Relaxed structures from a DFT study of the fcc Ir(111) / 4 atomic planes of Mo2N (fcc metal with ordered N in half of its octahedral holes)(001) / fcc Ir(111) junction

They can include metastable forms and reference structures, such as a clean host or a free molecule. Learned potentials proposed many of the starting structures, and made any amorphous part.

The stack (Ir170Mo48N24), relaxed in r2SCAN under constraints:
242
Lattice="9.7064 0 0 4.0334 11.2065 0 0 0 42" pbc="T T F"
Ir 7.085 0.475 6.5
Ir 4.468 1.134 6.5
Ir 1.85 1.793 6.5
Ir 8.939 2.452 6.5
Ir 6.321 3.111 6.5
Ir 3.704 3.771 6.5
Ir 10.793 4.43 6.5
Ir 8.175 5.089 6.5
Ir 5.558 5.748 6.5
Ir 2.94 6.407 6.5
Ir 10.029 7.067 6.5
Ir 7.411 7.726 6.5
Ir 4.794 8.385 6.5
Ir 11.883 9.044 6.5
Ir 9.265 9.703 6.5
Ir 6.647 10.363 6.5
Ir 4.03 11.022 6.5
Ir 5.588 0.031 8.72
Ir 2.97 0.69 8.72
Ir 10.059 1.35 8.72
Ir 7.442 2.009 8.72
Ir 4.824 2.668 8.72
Ir 2.207 3.327 8.72
Ir 9.295 3.986 8.72
Ir 6.678 4.646 8.72
Ir 4.06 5.305 8.72
Ir 11.149 5.964 8.72
Ir 8.532 6.623 8.72
Ir 5.914 7.282 8.72
Ir 3.296 7.942 8.72
Ir 10.385 8.601 8.72
Ir 7.768 9.26 8.72
Ir 5.15 9.919 8.72
Ir 12.239 10.578 8.72
Ir 1.478 0.236 10.947
Ir 8.566 0.895 10.921
Ir 5.943 1.557 10.912
Ir 3.325 2.219 10.904
Ir 10.419 2.872 10.895
Ir 7.8 3.533 10.887
Ir 5.178 4.195 10.905
Ir 2.568 4.852 10.907
Ir 9.648 5.516 10.907
Ir 7.023 6.188 10.926
Ir 4.408 6.845 10.928
Ir 11.502 7.51 10.926
Ir 8.878 8.172 10.92
Ir 6.265 8.826 10.935
Ir 3.657 9.483 10.934
Ir 10.748 10.134 10.927
Ir 8.125 10.786 10.935
Ir 7.072 0.465 13.14
Ir 4.424 1.13 13.12
Ir 1.835 1.787 13.15
Ir 8.929 2.439 13.107
Ir 6.319 3.115 13.111
Ir 3.692 3.761 13.137
Ir 10.788 4.404 13.107
Ir 8.139 5.063 13.099
Ir 5.518 5.739 13.138
Ir 2.916 6.383 13.126
Ir 9.991 7.044 13.108
Ir 9.24 9.689 13.145
Ir 7.376 7.729 13.153
Ir 4.774 8.389 13.167
Ir 11.875 9.042 13.171
Ir 6.625 10.334 13.231
Ir 4.01 11.008 13.192
Ir 5.596 0.03 15.283
Ir 10.044 1.359 15.325
Ir 7.42 2.011 15.323
Ir 4.834 2.638 15.301
Ir 9.296 3.951 15.299
Ir 11.127 5.964 15.27
Ir 8.507 6.588 15.308
Ir 5.888 7.309 15.344
Ir 10.321 8.602 15.34
Ir 2.98 0.691 15.403
Ir 6.623 4.628 15.391
Ir 3.246 7.957 15.358
Ir 2.228 3.268 15.505
Ir 4 5.285 15.491
Ir 12.207 10.578 15.64
Ir 7.754 9.233 15.736
Ir 5.138 9.946 15.826
Mo 8.067 4.672 17.499
Mo 10.092 10.08 17.536
Mo 2.378 6.394 17.568
Mo 9.13 7.477 17.628
Mo 9.812 0.571 17.742
Mo 3.916 2.645 17.651
Mo 10.674 3.589 17.719
Mo 5.292 5.608 17.664
Mo 6.947 1.799 17.833
Mo 6.249 8.382 17.753
Mo 3.308 9.181 17.806
Mo 7.105 11.071 17.869
N 4.965 0.807 17.962
N 8.868 2.618 18.008
N 10.024 5.548 17.975
N 4.306 7.364 18.032
N 11.086 8.217 18.037
N 7.169 6.5 18.065
Mo 6.02 3.659 19.444
Mo 2.085 1.74 19.614
Mo 3.13 4.51 19.619
N 7.937 4.511 19.635
N 10.05 10.129 19.579
Mo 11.954 11.071 19.629
Mo 8.144 9.236 19.678
N 4.104 2.689 19.82
Mo 5.217 10.103 19.777
N 9.89 0.791 19.862
N 11.886 6.346 19.91
Mo 5.012 0.807 19.965
Mo 8.957 2.676 20.022
Mo 9.896 5.385 19.961
Mo 4.091 7.225 20
N 6.145 8.275 19.989
Mo 7.07 6.437 20.072
Mo 11.033 8.235 20.054
Mo 12.943 9.202 21.637
Mo 7.186 11.082 21.595
N 6.059 3.585 21.705
Mo 10.92 3.585 21.677
Mo 8.108 4.609 21.727
Mo 5.134 5.429 21.666
Mo 10.059 10.094 21.707
N 2.174 1.724 21.83
N 8.1 9.2 21.838
N 12.018 11.089 21.766
Mo 6.994 1.752 21.885
Mo 9.937 0.829 22.019
Mo 4.086 2.667 21.996
N 10.055 5.51 22.074
N 4.256 7.374 22.08
Mo 11.955 6.464 22.163
Mo 9.065 7.36 22.164
Mo 6.232 8.24 22.215
N 13.052 9.31 23.637
N 7.266 11.082 23.613
N 10.87 3.604 23.689
N 7.835 4.484 23.699
N 5.043 5.42 23.656
N 10.216 10.205 23.672
Mo 8.102 0.063 23.949
Mo 5.144 0.828 23.857
Mo 8.913 2.696 23.863
Mo 5.908 3.457 23.945
Mo 3.124 4.478 23.913
Mo 5.321 10.216 23.922
Mo 11.199 8.422 24.026
Mo 2.196 1.747 24.061
Mo 9.725 5.387 24.149
Mo 6.899 6.263 24.056
Mo 4.209 7.39 24.129
Mo 8.33 9.288 24.074
Ir 7.016 1.752 25.849
Ir 9.642 1.078 25.967
Ir 4.404 2.413 25.969
Ir 2.503 0.427 26.318
Ir 1.824 3.058 26.332
Ir 8.913 3.703 26.337
Ir 3.652 5.081 26.345
Ir 8.155 6.37 26.286
Ir 5.532 7.02 26.325
Ir 2.841 7.728 26.321
Ir 9.93 8.385 26.258
Ir 7.322 9 26.313
Ir 4.731 9.613 26.338
Ir 9.167 10.997 26.339
Ir 6.262 4.382 26.367
Ir 10.778 5.723 26.358
Ir 11.825 10.326 26.357
Ir 1.047 0.001 28.501
Ir 8.149 0.677 28.48
Ir 5.527 1.348 28.465
Ir 2.911 1.987 28.515
Ir 9.997 2.632 28.513
Ir 7.385 3.285 28.518
Ir 4.773 3.946 28.528
Ir 9.258 5.279 28.547
Ir 10.315 9.89 28.53
Ir 7.707 10.544 28.535
Ir 2.17 4.622 28.558
Ir 6.641 5.929 28.57
Ir 4.008 6.595 28.572
Ir 11.079 7.262 28.575
Ir 8.456 7.91 28.55
Ir 5.837 8.558 28.566
Ir 12.934 9.225 28.55
Ir 6.645 0.233 30.721
Ir 4.026 0.886 30.733
Ir 1.408 1.535 30.744
Ir 8.503 2.188 30.739
Ir 5.89 2.847 30.745
Ir 13.296 10.774 30.741
Ir 3.277 3.501 30.755
Ir 10.364 4.166 30.754
Ir 7.751 4.826 30.754
Ir 5.13 5.487 30.761
Ir 2.506 6.16 30.773
Ir 9.589 6.822 30.772
Ir 6.973 7.48 30.777
Ir 4.348 8.139 30.783
Ir 11.439 8.804 30.774
Ir 8.826 9.457 30.767
Ir 6.206 10.113 30.755
Ir 2.533 0.434 32.954
Ir 9.622 1.093 32.954
Ir 7.005 1.753 32.954
Ir 4.387 2.412 32.954
Ir 1.769 3.071 32.954
Ir 8.858 3.73 32.954
Ir 6.241 4.389 32.954
Ir 3.623 5.049 32.954
Ir 10.712 5.708 32.954
Ir 8.094 6.367 32.954
Ir 5.477 7.026 32.954
Ir 2.859 7.686 32.954
Ir 9.948 8.345 32.954
Ir 7.33 9.004 32.954
Ir 4.713 9.663 32.954
Ir 11.802 10.322 32.954
Ir 9.184 10.982 32.954
Ir 8.125 0.65 35.174
Ir 5.507 1.309 35.174
Ir 2.89 1.968 35.174
Ir 9.979 2.628 35.174
Ir 7.361 3.287 35.174
Ir 4.743 3.946 35.174
Ir 2.126 4.605 35.174
Ir 9.215 5.264 35.174
Ir 6.597 5.924 35.174
Ir 3.98 6.583 35.174
Ir 11.068 7.242 35.174
Ir 8.451 7.901 35.174
Ir 5.833 8.56 35.174
Ir 12.922 9.22 35.174
Ir 10.304 9.879 35.174
Ir 7.687 10.538 35.174
Ir 5.069 11.197 35.174

The stack (Ir169Mo48N24), relaxed in r2SCAN under constraints:
241
Lattice="9.7064 0 0 4.0334 11.2065 0 0 0 42" pbc="T T F"
Ir 6.554 0.204 6.5
Ir 3.937 0.863 6.5
Ir 1.319 1.522 6.5
Ir 8.408 2.182 6.5
Ir 5.79 2.841 6.5
Ir 3.173 3.5 6.5
Ir 10.262 4.159 6.5
Ir 7.644 4.818 6.5
Ir 5.027 5.478 6.5
Ir 2.409 6.137 6.5
Ir 9.498 6.796 6.5
Ir 6.88 7.455 6.5
Ir 4.263 8.114 6.5
Ir 11.352 8.774 6.5
Ir 8.734 9.433 6.5
Ir 6.116 10.092 6.5
Ir 13.205 10.751 6.5
Ir 2.44 0.42 8.72
Ir 9.528 1.079 8.72
Ir 6.911 1.738 8.72
Ir 4.293 2.397 8.72
Ir 1.676 3.057 8.72
Ir 8.764 3.716 8.72
Ir 6.147 4.375 8.72
Ir 3.529 5.034 8.72
Ir 10.618 5.693 8.72
Ir 8.001 6.353 8.72
Ir 5.383 7.012 8.72
Ir 2.765 7.671 8.72
Ir 9.854 8.33 8.72
Ir 7.237 8.989 8.72
Ir 4.619 9.649 8.72
Ir 11.708 10.308 8.72
Ir 9.09 10.967 8.72
Ir 8.032 0.627 10.91
Ir 5.41 1.29 10.906
Ir 2.79 1.954 10.894
Ir 9.884 2.61 10.891
Ir 7.263 3.272 10.897
Ir 4.651 3.932 10.919
Ir 2.034 4.588 10.917
Ir 9.115 5.247 10.921
Ir 6.495 5.912 10.943
Ir 3.882 6.572 10.941
Ir 10.974 7.232 10.932
Ir 8.349 7.89 10.923
Ir 5.738 8.548 10.937
Ir 12.836 9.205 10.927
Ir 10.218 9.853 10.908
Ir 7.593 10.509 10.92
Ir 4.978 11.17 10.929
Ir 6.532 0.179 13.104
Ir 3.89 0.864 13.104
Ir 1.304 1.526 13.125
Ir 8.408 2.194 13.099
Ir 5.786 2.839 13.115
Ir 3.161 3.496 13.128
Ir 10.251 4.132 13.133
Ir 7.615 4.793 13.146
Ir 2.389 6.102 13.148
Ir 9.472 6.764 13.128
Ir 8.707 9.414 13.118
Ir 4.995 5.449 13.187
Ir 6.853 7.452 13.169
Ir 4.251 8.113 13.171
Ir 11.347 8.766 13.158
Ir 6.096 10.077 13.194
Ir 13.188 10.746 13.158
Ir 6.938 1.717 15.245
Ir 9.521 1.104 15.302
Ir 4.295 2.376 15.302
Ir 10.6 5.681 15.323
Ir 9.78 8.348 15.32
Ir 9.082 10.967 15.259
Ir 2.427 0.425 15.376
Ir 7.991 6.342 15.352
Ir 5.353 7.034 15.358
Ir 12.409 7.679 15.363
Ir 1.697 2.999 15.455
Ir 8.759 3.684 15.467
Ir 6.117 4.359 15.542
Ir 11.676 10.305 15.502
Ir 3.483 5.014 15.587
Ir 7.205 8.98 15.665
Ir 4.582 9.643 15.674
Mo 6.044 2.273 17.467
Mo 9.693 9.96 17.494
Mo 11.577 6.304 17.586
Mo 8.643 7.488 17.64
Mo 9.345 0.46 17.682
Mo 3.341 2.922 17.682
Mo 10.273 3.777 17.691
Mo 7.608 4.737 17.65
Mo 4.819 5.549 17.73
Mo 5.716 8.361 17.703
Mo 12.555 9.111 17.751
Mo 6.776 11.196 17.82
N 4.458 1.019 17.943
N 3.797 7.289 18.006
N 10.644 8.167 18.021
N 9.556 5.615 18.133
N 6.701 6.524 18.103
N 7.604 1.305 18.236
Mo 8.44 2.668 19.489
N 9.605 10.23 19.484
Mo 1.603 1.826 19.573
Mo 5.544 3.782 19.615
Mo 7.695 9.283 19.571
Mo 11.487 11.071 19.64
Mo 4.779 10.165 19.704
N 9.494 0.844 19.837
N 3.659 2.766 19.831
Mo 2.741 4.631 19.773
Mo 4.568 0.886 19.948
N 7.598 4.512 19.891
N 5.782 8.309 19.881
N 11.518 6.437 19.967
Mo 3.848 7.402 19.989
Mo 10.602 8.265 20.029
Mo 9.577 5.434 20.138
Mo 6.684 6.435 20.113
Mo 6.706 11.127 21.491
Mo 12.494 9.252 21.588
Mo 9.613 10.227 21.615
N 1.684 1.76 21.725
Mo 4.73 5.513 21.674
N 7.641 9.262 21.71
N 11.572 11.154 21.739
N 5.614 3.607 21.789
Mo 8.59 7.389 21.82
Mo 10.508 3.639 21.85
Mo 9.419 0.855 22.009
Mo 6.522 1.768 21.971
Mo 3.661 2.697 21.986
Mo 5.662 8.303 22.009
Mo 7.658 4.579 22.083
Mo 11.433 6.391 22.117
N 3.692 7.361 22.064
N 9.538 5.509 22.399
N 6.67 11.072 23.504
N 12.437 9.339 23.591
N 9.515 10.206 23.583
N 4.702 5.45 23.686
Mo 6.558 6.432 23.73
Mo 4.533 0.83 23.826
Mo 2.839 4.492 23.775
Mo 1.758 1.671 23.88
Mo 8.637 2.64 23.852
Mo 5.767 3.534 23.936
Mo 10.542 8.403 23.917
Mo 4.691 10.197 23.854
Mo 11.41 11.195 23.938
N 10.449 3.687 24.027
N 8.579 7.325 23.953
Mo 7.591 9.251 23.96
Mo 3.579 7.474 24.069
Mo 9.344 5.455 24.499
Ir 5.917 1.472 25.945
Ir 3.299 2.135 26.027
Ir 10.352 2.903 26.002
Ir 8.889 7.975 26.036
Ir 1.418 0.136 26.141
Ir 8.532 0.808 26.082
Ir 7.708 3.506 26.109
Ir 6.263 8.742 26.084
Ir 2.549 4.812 26.25
Ir 7.034 6.043 26.235
Ir 11.512 7.396 26.15
Ir 3.682 9.316 26.178
Ir 10.755 10.005 26.225
Ir 8.093 10.695 26.188
Ir 5.116 4.134 26.302
Ir 4.437 6.734 26.3
Ir 1.796 1.723 28.336
Ir 8.891 2.399 28.339
Ir 7.048 0.405 28.355
Ir 4.431 1.055 28.358
Ir 6.275 3.011 28.397
Ir 3.634 3.648 28.414
Ir 10.729 4.342 28.388
Ir 8.167 4.984 28.397
Ir 2.895 6.306 28.439
Ir 9.985 6.946 28.38
Ir 7.377 7.611 28.371
Ir 4.75 8.296 28.429
Ir 11.837 8.933 28.396
Ir 9.213 9.587 28.363
Ir 6.598 10.264 28.368
Ir 3.981 10.957 28.365
Ir 5.545 5.634 28.473
Ir 2.928 0.599 30.575
Ir 10.015 1.26 30.582
Ir 7.401 1.919 30.594
Ir 4.782 2.566 30.616
Ir 2.158 3.23 30.615
Ir 9.261 3.891 30.622
Ir 6.651 4.544 30.635
Ir 4.019 5.209 30.636
Ir 11.103 5.871 30.612
Ir 8.492 6.536 30.609
Ir 5.873 7.202 30.622
Ir 3.243 7.856 30.631
Ir 10.336 8.509 30.605
Ir 7.725 9.166 30.601
Ir 5.111 9.829 30.604
Ir 12.2 10.49 30.594
Ir 9.58 11.141 30.576
Ir 1.431 0.15 32.807
Ir 8.52 0.809 32.807
Ir 5.902 1.469 32.807
Ir 3.284 2.128 32.807
Ir 10.373 2.787 32.807
Ir 7.756 3.446 32.807
Ir 5.138 4.105 32.807
Ir 2.521 4.765 32.807
Ir 9.609 5.424 32.807
Ir 6.992 6.083 32.807
Ir 4.374 6.742 32.807
Ir 11.463 7.401 32.807
Ir 8.845 8.061 32.807
Ir 6.228 8.72 32.807
Ir 3.61 9.379 32.807
Ir 10.699 10.038 32.807
Ir 8.082 10.697 32.807
Ir 7.022 0.366 35.027
Ir 4.405 1.025 35.027
Ir 1.787 1.684 35.027
Ir 8.876 2.344 35.027
Ir 6.258 3.003 35.027
Ir 3.641 3.662 35.027
Ir 10.73 4.321 35.027
Ir 8.112 4.98 35.027
Ir 5.495 5.64 35.027
Ir 2.877 6.299 35.027
Ir 9.966 6.958 35.027
Ir 7.348 7.617 35.027
Ir 4.731 8.276 35.027
Ir 11.819 8.936 35.027
Ir 9.202 9.595 35.027
Ir 6.584 10.254 35.027
Ir 3.967 10.913 35.027

The stack (Ir169Mo48N24), relaxed in r2SCAN under constraints:
241
Lattice="9.7064 0 0 4.0334 11.2065 0 0 0 42" pbc="T T F"
Ir 7.085 0.475 6.5
Ir 4.468 1.134 6.5
Ir 1.85 1.793 6.5
Ir 8.939 2.452 6.5
Ir 6.321 3.111 6.5
Ir 3.704 3.771 6.5
Ir 10.793 4.43 6.5
Ir 8.175 5.089 6.5
Ir 5.558 5.748 6.5
Ir 2.94 6.407 6.5
Ir 10.029 7.067 6.5
Ir 7.411 7.726 6.5
Ir 4.794 8.385 6.5
Ir 11.883 9.044 6.5
Ir 9.265 9.703 6.5
Ir 6.647 10.363 6.5
Ir 4.03 11.022 6.5
Ir 5.588 0.031 8.72
Ir 2.97 0.69 8.72
Ir 10.059 1.35 8.72
Ir 7.442 2.009 8.72
Ir 4.824 2.668 8.72
Ir 2.207 3.327 8.72
Ir 9.295 3.986 8.72
Ir 6.678 4.646 8.72
Ir 4.06 5.305 8.72
Ir 11.149 5.964 8.72
Ir 8.532 6.623 8.72
Ir 5.914 7.282 8.72
Ir 3.296 7.942 8.72
Ir 10.385 8.601 8.72
Ir 7.768 9.26 8.72
Ir 5.15 9.919 8.72
Ir 12.239 10.578 8.72
Ir 1.478 0.236 10.946
Ir 8.565 0.895 10.922
Ir 5.943 1.557 10.912
Ir 3.325 2.219 10.903
Ir 10.418 2.871 10.895
Ir 7.8 3.534 10.887
Ir 5.178 4.195 10.905
Ir 2.568 4.852 10.908
Ir 9.648 5.516 10.908
Ir 7.023 6.187 10.927
Ir 4.408 6.844 10.928
Ir 11.502 7.509 10.927
Ir 8.878 8.172 10.92
Ir 6.266 8.825 10.935
Ir 3.657 9.482 10.934
Ir 10.748 10.133 10.927
Ir 8.125 10.785 10.934
Ir 7.071 0.465 13.139
Ir 4.424 1.129 13.116
Ir 1.834 1.788 13.146
Ir 8.928 2.441 13.107
Ir 6.319 3.115 13.11
Ir 3.692 3.761 13.137
Ir 10.787 4.404 13.108
Ir 8.139 5.063 13.102
Ir 5.519 5.737 13.14
Ir 2.917 6.382 13.126
Ir 9.99 7.044 13.107
Ir 9.24 9.688 13.143
Ir 7.377 7.728 13.155
Ir 4.774 8.389 13.167
Ir 11.875 9.04 13.171
Ir 6.624 10.334 13.229
Ir 4.01 11.008 13.189
Ir 5.594 0.028 15.281
Ir 10.044 1.358 15.319
Ir 7.419 2.009 15.325
Ir 4.835 2.636 15.294
Ir 9.294 3.952 15.307
Ir 11.126 5.959 15.271
Ir 8.508 6.586 15.314
Ir 5.886 7.307 15.345
Ir 10.32 8.602 15.338
Ir 2.979 0.691 15.398
Ir 6.625 4.626 15.401
Ir 3.245 7.954 15.359
Ir 2.227 3.266 15.5
Ir 4.001 5.284 15.497
Ir 12.206 10.576 15.636
Ir 7.752 9.228 15.737
Ir 5.137 9.946 15.822
Mo 8.072 4.682 17.515
Mo 10.1 10.077 17.532
Mo 3.917 2.653 17.64
Mo 2.354 6.384 17.56
Mo 9.137 7.479 17.63
Mo 9.816 0.581 17.732
Mo 10.689 3.598 17.724
Mo 5.293 5.603 17.672
Mo 6.228 8.38 17.749
Mo 6.964 1.813 17.836
Mo 3.306 9.182 17.802
N 4.969 0.81 17.948
Mo 7.103 11.074 17.859
N 8.878 2.632 18.012
N 10.033 5.549 18.025
N 4.274 7.346 18.046
N 11.098 8.202 18.045
N 7.171 6.504 18.073
Mo 6.028 3.668 19.446
Mo 2.079 1.766 19.599
Mo 3.151 4.53 19.614
Mo 8.138 9.235 19.65
N 10.052 10.124 19.57
Mo 11.953 11.079 19.61
N 7.963 4.527 19.662
N 4.109 2.701 19.792
Mo 5.209 10.119 19.76
Mo 5.016 0.814 19.947
N 9.894 0.803 19.852
Mo 8.969 2.692 20.028
Mo 9.954 5.404 20.013
N 11.936 6.357 19.997
Mo 4.166 7.271 20.025
N 6.148 8.278 19.974
Mo 7.098 6.436 20.084
Mo 11.052 8.229 20.065
Mo 7.176 11.083 21.548
Mo 12.942 9.213 21.642
N 6.061 3.591 21.686
Mo 10.929 3.594 21.74
Mo 8.144 4.622 21.746
Mo 5.147 5.437 21.671
Mo 10.059 10.083 21.683
N 12.02 11.098 21.741
N 2.166 1.725 21.803
Mo 6.998 1.764 21.84
N 8.089 9.199 21.796
Mo 9.922 0.847 22.007
Mo 4.086 2.665 21.956
N 4.228 7.363 22.142
N 10.032 5.503 22.222
Mo 11.943 6.486 22.214
Mo 9.089 7.374 22.202
Mo 6.224 8.235 22.185
N 10.157 10.294 23.646
N 7.256 11.082 23.555
N 7.826 4.46 23.708
N 5.045 5.418 23.662
N 13.053 9.35 23.652
Mo 5.114 0.865 23.819
N 10.883 3.598 23.778
Mo 8.069 0.087 23.925
Mo 8.923 2.702 23.851
Mo 5.908 3.451 23.927
Mo 3.206 4.424 23.89
Mo 11.16 8.539 23.933
Mo 5.335 10.181 23.93
Mo 2.207 1.728 24.011
Mo 6.907 6.239 24.045
Mo 8.277 9.31 24.014
Mo 4.154 7.471 24.175
Mo 9.855 5.425 24.336
Ir 11.562 6.601 25.596
Ir 6.954 1.683 25.835
Ir 4.319 2.344 25.934
Ir 9.553 1.002 25.972
Ir 2.391 0.294 26.226
Ir 9.822 8.384 26.249
Ir 7.237 8.91 26.196
Ir 1.736 2.937 26.307
Ir 8.878 3.634 26.313
Ir 3.635 4.929 26.344
Ir 8.128 6.271 26.295
Ir 5.511 6.925 26.298
Ir 4.621 9.436 26.293
Ir 11.74 10.269 26.316
Ir 9.101 10.939 26.27
Ir 6.209 4.294 26.352
Ir 11.061 7.107 28.26
Ir 8.087 0.597 28.428
Ir 5.461 1.253 28.417
Ir 5.004 11.121 28.44
Ir 2.844 1.897 28.452
Ir 9.934 2.555 28.458
Ir 7.325 3.201 28.475
Ir 4.723 3.838 28.494
Ir 2.091 4.55 28.461
Ir 9.203 5.18 28.489
Ir 6.583 5.834 28.517
Ir 3.918 6.509 28.468
Ir 8.4 7.816 28.47
Ir 5.757 8.462 28.495
Ir 12.853 9.119 28.454
Ir 10.258 9.797 28.452
Ir 7.627 10.454 28.453
Ir 6.581 0.138 30.652
Ir 3.958 0.787 30.661
Ir 1.345 1.449 30.682
Ir 8.438 2.103 30.684
Ir 5.825 2.744 30.701
Ir 3.202 3.422 30.677
Ir 10.302 4.086 30.69
Ir 7.686 4.735 30.699
Ir 5.048 5.401 30.688
Ir 2.426 6.081 30.678
Ir 9.529 6.735 30.683
Ir 6.904 7.39 30.704
Ir 4.27 8.044 30.704
Ir 11.368 8.697 30.678
Ir 8.762 9.359 30.688
Ir 6.136 10.018 30.681
Ir 13.226 10.676 30.668
Ir 2.464 0.342 32.881
Ir 9.553 1.001 32.881
Ir 6.935 1.661 32.881
Ir 4.318 2.32 32.881
Ir 1.7 2.979 32.881
Ir 8.789 3.638 32.881
Ir 6.171 4.297 32.881
Ir 3.554 4.957 32.881
Ir 10.643 5.616 32.881
Ir 8.025 6.275 32.881
Ir 5.408 6.934 32.881
Ir 2.79 7.593 32.881
Ir 9.879 8.253 32.881
Ir 7.261 8.912 32.881
Ir 4.644 9.571 32.881
Ir 11.733 10.23 32.881
Ir 9.115 10.889 32.881
Ir 8.056 0.558 35.101
Ir 5.438 1.217 35.101
Ir 2.821 1.876 35.101
Ir 9.909 2.536 35.101
Ir 7.292 3.195 35.101
Ir 4.674 3.854 35.101
Ir 2.057 4.513 35.101
Ir 9.145 5.172 35.101
Ir 6.528 5.832 35.101
Ir 3.91 6.491 35.101
Ir 10.999 7.15 35.101
Ir 8.382 7.809 35.101
Ir 5.764 8.468 35.101
Ir 12.853 9.128 35.101
Ir 10.235 9.787 35.101
Ir 7.618 10.446 35.101
Ir 5 11.105 35.101

One of the parted halves (Ir85Mo48N24), relaxed in r2SCAN with the first 34 atoms held:
157
Lattice="9.7064 0 0 4.0334 11.2065 0 0 0 42" pbc="T T F"
Ir 7.085 0.475 6.5
Ir 4.468 1.134 6.5
Ir 1.85 1.793 6.5
Ir 8.939 2.452 6.5
Ir 6.321 3.111 6.5
Ir 3.704 3.771 6.5
Ir 10.793 4.43 6.5
Ir 8.175 5.089 6.5
Ir 5.558 5.748 6.5
Ir 2.94 6.407 6.5
Ir 10.029 7.067 6.5
Ir 7.411 7.726 6.5
Ir 4.794 8.385 6.5
Ir 11.883 9.044 6.5
Ir 9.265 9.703 6.5
Ir 6.647 10.363 6.5
Ir 4.03 11.022 6.5
Ir 5.588 0.031 8.72
Ir 2.97 0.69 8.72
Ir 10.059 1.35 8.72
Ir 7.442 2.009 8.72
Ir 4.824 2.668 8.72
Ir 2.207 3.327 8.72
Ir 9.295 3.986 8.72
Ir 6.678 4.646 8.72
Ir 4.06 5.305 8.72
Ir 11.149 5.964 8.72
Ir 8.532 6.623 8.72
Ir 5.914 7.282 8.72
Ir 3.296 7.942 8.72
Ir 10.385 8.601 8.72
Ir 7.768 9.26 8.72
Ir 5.15 9.919 8.72
Ir 12.239 10.578 8.72
Ir 1.476 0.233 10.939
Ir 8.566 0.897 10.914
Ir 5.943 1.556 10.91
Ir 3.326 2.216 10.899
Ir 10.421 2.875 10.886
Ir 7.799 3.537 10.89
Ir 5.18 4.194 10.909
Ir 2.563 4.855 10.908
Ir 9.645 5.521 10.913
Ir 7.024 6.185 10.934
Ir 4.41 6.844 10.931
Ir 11.502 7.51 10.931
Ir 8.881 8.166 10.922
Ir 6.268 8.823 10.936
Ir 3.659 9.479 10.934
Ir 10.748 10.13 10.921
Ir 8.126 10.782 10.935
Ir 7.072 0.459 13.124
Ir 4.431 1.127 13.12
Ir 1.834 1.792 13.132
Ir 8.944 2.463 13.091
Ir 6.322 3.118 13.109
Ir 3.691 3.768 13.123
Ir 10.78 4.405 13.112
Ir 8.142 5.07 13.124
Ir 2.917 6.382 13.135
Ir 9.999 7.044 13.129
Ir 9.24 9.683 13.143
Ir 5.519 5.725 13.156
Ir 7.38 7.729 13.158
Ir 4.777 8.381 13.167
Ir 11.872 9.037 13.17
Ir 6.623 10.342 13.216
Ir 4.011 11.01 13.184
Ir 7.465 2.011 15.244
Ir 5.61 0.05 15.303
Ir 10.045 1.379 15.324
Ir 4.845 2.622 15.318
Ir 11.123 5.948 15.297
Ir 8.51 6.612 15.32
Ir 5.882 7.303 15.34
Ir 2.97 0.703 15.36
Ir 2.219 3.271 15.424
Ir 9.281 3.95 15.411
Ir 3.228 7.959 15.37
Ir 10.308 8.63 15.37
Ir 6.637 4.626 15.455
Ir 4.007 5.278 15.508
Ir 12.214 10.572 15.531
Ir 7.745 9.239 15.703
Ir 5.134 9.946 15.764
Mo 6.466 1.961 17.544
Mo 3.756 2.838 17.623
Mo 8.062 4.873 17.587
Mo 12.036 6.527 17.559
Mo 10.066 10.181 17.591
Mo 9.868 0.535 17.7
Mo 10.779 3.951 17.672
Mo 5.252 5.685 17.662
Mo 9.096 7.639 17.662
Mo 6.178 8.47 17.718
Mo 12.996 9.264 17.79
Mo 7.053 11.146 17.797
N 4.803 0.932 17.982
N 4.243 7.435 18.022
N 9.997 5.776 18.052
N 7.149 6.63 18.064
N 11.064 8.362 18.083
N 8.25 1.563 18.199
Mo 5.985 3.808 19.391
Mo 2.002 1.976 19.521
Mo 8.945 2.833 19.545
Mo 7.863 0.106 19.581
Mo 3.15 4.7 19.605
Mo 8.084 9.366 19.55
N 4.067 2.841 19.749
N 7.986 4.616 19.8
Mo 5.208 10.215 19.773
N 10.017 10.271 19.769
N 9.954 0.891 19.852
N 11.968 6.539 19.936
N 6.178 8.372 19.89
Mo 4.983 0.932 19.971
Mo 10.025 5.583 20.019
Mo 4.175 7.572 19.999
Mo 7.115 6.517 20.057
Mo 11.06 8.422 20.095
N 2.162 1.867 21.629
Mo 6.92 1.885 21.64
N 6.046 3.702 21.622
N 8.072 9.324 21.729
N 8.004 0.044 21.76
Mo 10.949 3.743 21.821
Mo 9.026 7.476 21.81
Mo 7.156 11.194 21.795
Mo 4.092 2.763 21.914
Mo 8.099 4.652 21.95
Mo 5.226 5.551 21.921
Mo 12.971 9.394 21.862
Mo 10.036 10.288 21.924
Mo 9.988 0.853 21.99
N 4.214 7.422 22.014
Mo 6.145 8.369 22.006
Mo 11.988 6.395 22.068
N 10.023 5.616 22.223
Mo 4.938 0.927 23.577
Mo 7.74 0.804 23.69
Mo 2.179 1.706 23.669
Mo 6.278 3.733 23.68
Mo 3.247 4.478 23.7
Mo 7.084 6.442 23.68
Mo 11.149 8.664 23.722
Mo 8.39 9.344 23.736
Mo 5.218 10.214 23.66
Mo 9.164 3.007 23.764
Mo 4.102 7.304 23.878
N 1.451 3.613 23.995
Mo 9.81 6.512 23.991
N 3.469 9.272 24.039
N 7.134 11.088 24.038
N 5.108 5.495 24.104
N 10.202 10.488 24.147
N 8.119 4.691 24.206
